Relaxed crystal structures

CoMnF4 (P2/m), relaxed in r2SCAN+U:
{"group": "P2/m", "cell": {"a": 5.435, "b": 6.281, "c": 4.311, "beta": 89.74}, "sites": [["Co", "1a", 0, 0, 0], ["Co", "1f", 0, 0.5, 0.5], ["Mn", "2l", 0.5, 0.2424, 0.5], ["F", "2m", 0.3266, 0, 0.243], ["F", "2n", 0.3257, 0.5, 0.2768], ["F", "4o", 0.843, 0.2475, 0.2553]]}

CoMn2F6 (Pnnm), relaxed in r2SCAN+U:
{"group": "Pnnm", "cell": {"a": 14.456, "b": 4.828, "c": 3.277}, "sites": [["Co", "2a", 0, 0, 0], ["Mn", "4g", 0.3361, 0.9985, 0], ["F", "4g", 0.2313, 0.6931, 0], ["F", "4g", 0.4378, 0.3116, 0], ["F", "4g", 0.0978, 0.2972, 0]]}
